Relaxed structures from a DFT study of a free-standing (10-10) film of 2 cation layers cut from wurtzite (P63mc) GaN; bare

They can include metastable forms, forms that only their symmetry keeps from distorting, and reference structures, such as a clean host or a free molecule. Many lattices were held, and may come from another functional. Learned potentials proposed many of the starting structures, and made any amorphous part.

A film (4 Ga and 4 N atoms), relaxed in r2SCAN+rVV10:
8
Lattice="3.1847 0 0 0 5.1883 0 0 0 17.6" pbc="T T F"
N 3.179 1.991 6.978
Ga 3.179 0.197 7.285
Ga 1.587 2.657 7.686
N 1.587 4.574 7.86
N 1.587 1.979 9.74
Ga 1.587 0.062 9.914
Ga 3.18 2.79 10.315
N 3.179 4.584 10.622

A film (4 Ga and 4 N atoms), relaxed in r2SCAN+rVV10:
8
Lattice="3.1847 0 0 0 5.1883 0 0 0 17.6" pbc="T T F"
N 3.181 2.576 7.014
Ga 3.181 4.356 7.326
Ga 1.589 1.878 7.653
N 1.589 5.175 7.806
N 1.589 2.002 9.794
Ga 1.589 0.11 9.946
Ga 3.181 2.821 10.274
N 3.181 4.601 10.586
